Relaxed structures: Cmc21 Ag2GeS3(010) on P63/mmc WSe2(0001)

1 cell of Ag2GeS3(010) on 8 of WSe2(0001), with [001] along [11-20]; the film is strained by +2.6% and −2.4% in the plane and +0.1% along its normal. The learned potential PET-MAD placed the film on the substrate, for up to three pairs of terminations. DFT then relaxed up to 6 Å on each side of the interface, with the rest of the substrate held and the rest of the film rigid, and the same atoms of each slab alone.

The interface (28 Ag, 14 Ge, 42 S, 64 Se and 32 W atoms), relaxed in r2SCAN+rVV10:
180
Lattice="6.5986 0 0 0 11.4292 0 0 0 64" pbc="T T F"
Se 1.656 0.946 7.658
Se 4.955 0.946 7.658
Se 0.006 3.803 7.658
Se 3.306 3.803 7.658
Se 1.656 6.66 7.658
Se 4.955 6.66 7.658
Se 0.006 9.518 7.658
Se 3.306 9.518 7.658
W 0.004 1.898 9.322
W 3.303 1.898 9.322
W 1.653 4.755 9.322
W 4.953 4.755 9.322
W 0.004 7.613 9.322
W 3.303 7.613 9.322
W 1.653 10.47 9.322
W 4.953 10.47 9.322
Se 1.653 0.945 10.982
Se 4.953 0.945 10.982
Se 0.004 3.803 10.982
Se 3.303 3.803 10.982
Se 1.653 6.66 10.982
Se 4.953 6.66 10.982
Se 0.004 9.517 10.982
Se 3.303 9.517 10.982
Se 0 1.905 14.298
Se 3.299 1.905 14.298
Se 1.65 4.762 14.298
Se 4.949 4.762 14.298
Se 0 7.619 14.298
Se 3.299 7.619 14.298
Se 1.65 10.477 14.298
Se 4.949 10.477 14.298
W 1.65 0.952 15.964
W 4.949 0.952 15.964
W 0 3.81 15.964
W 3.299 3.81 15.964
W 1.65 6.667 15.964
W 4.949 6.667 15.964
W 0 9.524 15.964
W 3.299 9.524 15.964
Se 0 1.905 17.631
Se 3.299 1.905 17.631
Se 1.65 4.762 17.631
Se 4.949 4.762 17.631
Se 0 7.619 17.631
Se 3.299 7.619 17.631
Se 1.65 10.477 17.631
Se 4.949 10.477 17.631
Se 1.65 0.952 20.84
Se 4.949 0.952 20.84
Se 0 3.81 20.84
Se 3.299 3.81 20.84
Se 1.65 6.667 20.84
Se 4.949 6.667 20.84
Se 0 9.524 20.84
Se 3.299 9.524 20.84
W 0 1.905 22.506
W 3.299 1.905 22.506
W 1.65 4.762 22.506
W 4.949 4.762 22.506
W 0 7.619 22.506
W 3.299 7.619 22.506
W 1.65 10.477 22.506
W 4.949 10.477 22.506
Se 1.65 0.952 24.172
Se 4.949 0.952 24.172
Se 0 3.81 24.172
Se 3.299 3.81 24.172
Se 1.65 6.667 24.172
Se 4.949 6.667 24.172
Se 0 9.524 24.172
Se 3.299 9.524 24.172
Se 3.282 7.611 27.441
Se 6.583 7.613 27.444
Se 3.278 1.894 27.47
Se 6.583 1.894 27.465
Se 4.932 4.737 27.452
Se 1.635 4.75 27.46
Se 1.634 10.473 27.457
Se 4.935 10.476 27.453
W 1.63 0.941 29.137
W 4.93 0.943 29.131
W 3.284 3.799 29.131
W 6.583 3.801 29.128
W 4.931 6.649 29.101
W 1.634 6.665 29.115
W 3.29 9.514 29.113
W 6.58 9.516 29.117
Se 3.28 1.894 30.81
Se 6.575 1.9 30.791
Se 1.637 4.77 30.784
Se 4.934 4.757 30.794
Se 3.299 7.607 30.77
Se 6.565 7.606 30.766
Se 1.641 10.449 30.782
Se 4.932 10.463 30.793
S 1.376 7.619 33.698
S 0.617 0.141 33.796
S 0.623 3.674 33.801
Ag 2.975 3.948 34.328
Ag 2.974 11.307 34.302
Ge 3.333 7.624 34.512
S 4.511 5.828 34.71
S 4.497 9.425 34.726
Ge 0.205 1.907 34.972
S 4.391 1.908 35.143
Ag 0.486 5.767 35.164
Ag 0.473 9.47 35.151
Ag 3.391 5.846 36.982
Ag 3.386 9.396 37
S 1.181 1.909 37.077
Ge 3.538 1.907 37.241
S 0.921 5.772 37.591
S 0.913 9.464 37.581
S 4.109 0.085 38.298
S 4.102 3.732 38.297
Ge 0.275 7.619 38.536
Ag 0.027 0.198 38.603
Ag 0.014 3.615 38.608
S 4.517 7.621 38.685
S 1.216 7.623 40.617
Ag 3.322 0.205 40.69
Ag 3.318 3.608 40.692
Ge 3.574 7.619 40.766
S 0.823 0.089 40.982
S 0.821 3.72 40.981
S 4.125 5.801 41.816
S 4.115 9.44 41.816
Ge 0.275 1.904 42.036
Ag 0.027 5.913 42.103
Ag 0.014 9.329 42.108
S 4.517 1.906 42.185
S 1.216 1.908 44.117
Ag 3.322 5.92 44.19
Ag 3.318 9.323 44.192
Ge 3.574 1.905 44.266
S 0.823 5.804 44.482
S 0.821 9.434 44.481
S 4.125 0.086 45.316
S 4.115 3.726 45.316
Ge 0.275 7.619 45.536
Ag 0.027 0.198 45.603
Ag 0.014 3.615 45.608
S 4.517 7.621 45.686
S 1.216 7.623 47.617
Ag 3.322 0.205 47.69
Ag 3.318 3.608 47.693
Ge 3.574 7.619 47.767
S 0.823 0.089 47.983
S 0.821 3.72 47.981
S 4.125 5.801 48.816
S 4.115 9.44 48.816
Ge 0.275 1.904 49.036
Ag 0.027 5.913 49.104
Ag 0.014 9.329 49.108
S 4.517 1.906 49.186
S 1.216 1.908 51.117
Ag 3.322 5.92 51.19
Ag 3.318 9.323 51.193
Ge 3.574 1.905 51.267
S 0.823 5.804 51.483
S 0.821 9.434 51.481
S 4.173 0.067 52.259
S 4.164 3.745 52.26
Ge 0.246 7.62 52.535
Ag 0.057 0.142 52.726
Ag 0.044 3.669 52.73
S 4.494 7.624 52.727
S 1.117 7.618 54.634
Ag 3.836 0.228 54.717
Ag 3.844 3.591 54.722
Ge 3.532 7.621 54.853
S 1.22 0.119 54.991
S 1.227 3.685 54.987
Ag 6.261 5.536 55.305
Ag 6.261 9.686 55.31
Ge 0.093 1.905 55.387
S 3.961 5.837 55.994
S 3.954 9.409 55.988
S 4.802 1.907 56.357

The strained slab of Cmc21 Ag2GeS3(010) alone (28 Ag, 14 Ge and 42 S atoms), relaxed in r2SCAN+rVV10:
84
Lattice="6.5986 0 0 0 11.4292 0 0 0 36" pbc="T T F"
S 1.49 7.616 6.555
S 0.661 0.116 6.896
S 0.659 3.694 6.898
Ge 3.372 7.615 7.54
Ag 2.966 3.96 7.587
Ag 2.964 11.263 7.592
S 4.523 5.832 7.902
S 4.527 9.397 7.905
Ge 0.251 1.904 8.042
Ag 0.537 5.914 8.176
Ag 0.542 9.325 8.172
S 4.425 1.9 8.268
S 1.19 1.906 10.169
Ag 3.359 5.845 10.162
Ag 3.356 9.392 10.162
Ge 3.549 1.901 10.356
S 0.876 5.777 10.641
S 0.874 9.454 10.639
S 4.118 0.082 11.417
S 4.111 3.722 11.418
Ge 0.279 7.616 11.635
Ag 0.032 0.195 11.703
Ag 0.018 3.612 11.707
S 4.521 7.618 11.785
S 1.221 7.62 13.716
Ag 3.326 0.202 13.789
Ag 3.322 3.605 13.791
Ge 3.578 7.616 13.866
S 0.827 0.086 14.081
S 0.825 3.716 14.08
S 4.129 5.798 14.915
S 4.12 9.437 14.915
Ge 0.279 1.901 15.135
Ag 0.032 5.91 15.203
Ag 0.018 9.326 15.207
S 4.521 1.903 15.285
S 1.221 1.905 17.216
Ag 3.326 5.917 17.289
Ag 3.322 9.32 17.292
Ge 3.578 1.901 17.366
S 0.827 5.801 17.582
S 0.825 9.431 17.581
S 4.129 0.083 18.415
S 4.12 3.723 18.415
Ge 0.279 7.616 18.636
Ag 0.032 0.195 18.703
Ag 0.018 3.612 18.707
S 4.521 7.618 18.785
S 1.221 7.62 20.716
Ag 3.326 0.202 20.789
Ag 3.322 3.605 20.792
Ge 3.578 7.616 20.866
S 0.827 0.086 21.082
S 0.825 3.716 21.081
S 4.129 5.798 21.915
S 4.12 9.437 21.915
Ge 0.279 1.901 22.136
Ag 0.032 5.91 22.203
Ag 0.018 9.326 22.207
S 4.521 1.903 22.285
S 1.221 1.905 24.217
Ag 3.326 5.917 24.29
Ag 3.322 9.32 24.292
Ge 3.578 1.901 24.366
S 0.827 5.801 24.582
S 0.825 9.431 24.581
S 4.177 0.064 25.358
S 4.168 3.742 25.359
Ge 0.25 7.616 25.634
Ag 0.061 0.139 25.825
Ag 0.049 3.666 25.829
S 4.498 7.621 25.827
S 1.121 7.615 27.733
Ag 3.84 0.225 27.816
Ag 3.849 3.587 27.821
Ge 3.536 7.618 27.952
S 1.224 0.116 28.09
S 1.231 3.682 28.087
Ag 6.265 5.532 28.404
Ag 6.265 9.682 28.409
Ge 0.097 1.902 28.486
S 3.966 5.834 29.093
S 3.958 9.406 29.087
S 4.806 1.904 29.456
